Relaxed structures: P63/mmc Sr(10-10) on P213 PtAl(100)

5 cells of Sr(10-10) on 6 of PtAl(100), with [0001] along [011]; the film is strained by −3.0% and −3.4% in the plane and +2.1% along its normal. The learned potential PET-MAD placed the film on the substrate, for up to three pairs of terminations. DFT then relaxed up to 6 Å on each side of the interface, with the rest of the substrate held and the rest of the film rigid, and the same atoms of each slab alone.

The interface (Al60Pt60Sr40), relaxed in r2SCAN+rVV10:
160
Lattice="4.8691 4.8691 0 -14.6074 14.6074 0 0 0 38.4" pbc="T T F"
Al -0.487 1.974 6.766
Pt 1.983 2.855 6.816
Al -5.356 6.844 6.766
Al -0.487 6.844 6.766
Pt -2.886 7.724 6.816
Pt 1.983 7.724 6.816
Al -10.225 11.713 6.766
Al -5.356 11.713 6.766
Pt -7.755 12.593 6.816
Pt -2.886 12.593 6.816
Al -10.225 16.582 6.766
Pt -7.755 17.462 6.816
Al -2.854 5.322 7.501
Al 2.015 5.322 7.501
Al -7.723 10.191 7.501
Al -2.854 10.191 7.501
Al -12.592 15.061 7.501
Al -7.723 15.061 7.501
Pt -0.416 4.41 7.591
Pt -5.285 9.28 7.591
Pt -0.416 9.28 7.591
Pt -10.154 14.149 7.591
Pt -5.285 14.149 7.591
Pt -10.154 19.018 7.591
Al -1.951 2.905 9.127
Al -6.82 7.774 9.127
Al -1.951 7.774 9.127
Al -11.689 12.643 9.127
Al -6.82 12.643 9.127
Al -11.689 17.512 9.127
Pt 0.466 1.947 9.188
Pt -4.404 6.816 9.188
Pt 0.466 6.816 9.188
Pt -9.273 11.685 9.188
Pt -4.404 11.685 9.188
Pt -9.273 16.554 9.188
Al 0.457 4.391 10.026
Pt -1.982 5.33 10.039
Pt 2.888 5.33 10.039
Al -4.412 9.261 10.026
Al 0.457 9.261 10.026
Pt -6.851 10.2 10.039
Pt -1.982 10.2 10.039
Al -9.281 14.13 10.026
Al -4.412 14.13 10.026
Pt -11.72 15.069 10.039
Pt -6.851 15.069 10.039
Al -9.281 18.999 10.026
Pt -2.897 2.897 11.549
Pt 1.972 2.897 11.549
Pt -7.766 7.766 11.549
Pt -2.897 7.766 11.549
Pt -12.635 12.635 11.549
Pt -7.766 12.635 11.549
Al -0.458 1.976 11.553
Al -5.327 6.846 11.553
Al -0.458 6.846 11.553
Al -10.197 11.715 11.553
Al -5.327 11.715 11.553
Al -10.197 16.584 11.553
Pt -0.467 4.407 12.435
Al 1.965 5.33 12.436
Pt -5.32 9.271 12.45
Al -7.773 10.201 12.444
Pt -5.34 14.146 12.449
Al -12.631 15.062 12.448
Pt -10.186 19.01 12.447
Al -2.912 5.338 12.451
Pt -0.468 9.276 12.45
Al -2.905 10.2 12.46
Pt -10.194 14.145 12.454
Al -7.773 15.072 12.472
Pt 0.468 1.962 13.962
Al -1.976 2.905 13.967
Pt -4.412 6.845 14.003
Pt 0.448 6.853 13.961
Al -6.835 7.765 13.968
Al -1.996 7.784 14.012
Pt -9.281 11.729 13.973
Pt -4.426 11.702 13.983
Al -11.735 12.648 13.996
Al -6.854 12.657 14.006
Pt -9.28 16.571 14.006
Al -11.691 17.505 13.964
Al 0.458 4.406 14.84
Pt 2.896 5.345 14.83
Pt -6.837 10.212 14.85
Al -4.416 4.416 14.889
Pt -1.974 5.337 14.869
Al -4.425 9.258 14.945
Pt -1.979 10.216 14.882
Al -9.305 14.16 14.95
Al -4.42 14.15 14.859
Pt -11.7 15.086 14.865
Pt -6.871 15.083 14.923
Al -9.295 18.992 14.926
Al -0.428 2.007 16.395
Pt 1.976 2.932 16.365
Al -0.47 6.857 16.41
Pt 1.973 7.759 16.39
Al -10.223 11.786 16.375
Pt -2.907 12.64 16.358
Pt -2.934 7.754 16.486
Al -5.317 11.714 16.471
Pt -7.787 12.67 16.458
Pt -7.819 17.511 16.474
Al -5.33 6.874 16.554
Al -10.208 16.602 16.592
Al -2.92 5.297 17.248
Al 1.875 5.359 17.169
Al -7.844 10.255 17.167
Al -12.689 15.155 17.177
Pt -0.459 4.443 17.331
Pt -0.523 9.236 17.291
Al -2.922 10.209 17.266
Pt -5.343 14.172 17.301
Pt 4.299 4.534 17.394
Al -7.861 15.06 17.384
Pt -5.391 9.361 17.458
Pt -10.338 14.154 17.458
Sr -1.702 2.49 19.356
Sr -7.614 8.065 19.388
Sr -10.306 11.297 19.495
Sr 2.106 3.153 19.55
Sr -6.526 12.229 19.566
Sr -13.365 13.37 19.55
Sr -0.708 6.444 19.734
Sr -4.779 5.439 19.873
Sr -3.822 9.107 20.189
Sr -9.648 14.846 20.385
Sr -0.317 0.714 22.803
Sr -9.072 9.557 22.879
Sr -3.199 3.7 22.986
Sr -6.237 6.652 23.101
Sr -11.99 12.416 23.086
Sr 0.651 4.665 24.114
Sr -2.271 7.587 24.114
Sr -5.192 10.508 24.114
Sr -8.114 13.429 24.114
Sr -11.035 16.351 24.114
Sr -1.786 2.234 26.498
Sr -4.707 5.155 26.498
Sr -7.629 8.077 26.498
Sr -10.55 10.998 26.498
Sr -13.472 13.92 26.498
Sr 2.112 3.204 27.933
Sr -0.809 6.125 27.933
Sr -3.731 9.047 27.933
Sr -6.652 11.968 27.933
Sr -9.573 14.89 27.933
Sr -0.319 0.768 30.262
Sr -3.24 3.69 30.262
Sr -6.162 6.611 30.262
Sr -9.083 9.533 30.262
Sr -12.005 12.454 30.262
Sr 0.657 4.66 31.614
Sr -2.264 7.581 31.614
Sr -5.186 10.503 31.614
Sr -8.107 13.424 31.614
Sr -11.029 16.346 31.614

The strained slab of P63/mmc Sr(10-10) alone (Sr40), relaxed in r2SCAN+rVV10:
40
Lattice="4.8691 4.8691 0 -14.6074 14.6074 0 0 0 25.92" pbc="T T F"
Sr -1.757 2.258 6.651
Sr -4.678 5.18 6.651
Sr -7.6 8.101 6.651
Sr -10.522 11.023 6.651
Sr -13.443 13.944 6.651
Sr 2.137 3.235 8.004
Sr -0.784 6.157 8.004
Sr -3.706 9.078 8.004
Sr -6.627 12 8.004
Sr -9.549 14.921 8.004
Sr -0.304 0.804 10.332
Sr -3.225 3.725 10.332
Sr -6.147 6.647 10.332
Sr -9.068 9.568 10.332
Sr -11.99 12.49 10.332
Sr 0.67 4.7 11.768
Sr -2.252 7.622 11.768
Sr -5.173 10.543 11.768
Sr -8.095 13.464 11.768
Sr -11.016 16.386 11.768
Sr -1.767 2.269 14.153
Sr -4.688 5.19 14.153
Sr -7.61 8.112 14.153
Sr -10.531 11.033 14.153
Sr -13.453 13.955 14.153
Sr 2.131 3.239 15.588
Sr -0.79 6.161 15.588
Sr -3.711 9.082 15.588
Sr -6.633 12.003 15.588
Sr -9.555 14.925 15.588
Sr -0.3 0.803 17.916
Sr -3.221 3.725 17.916
Sr -6.143 6.646 17.916
Sr -9.064 9.568 17.916
Sr -11.986 12.489 17.916
Sr 0.676 4.695 19.269
Sr -2.245 7.616 19.269
Sr -5.167 10.538 19.269
Sr -8.088 13.459 19.269
Sr -11.01 16.381 19.269
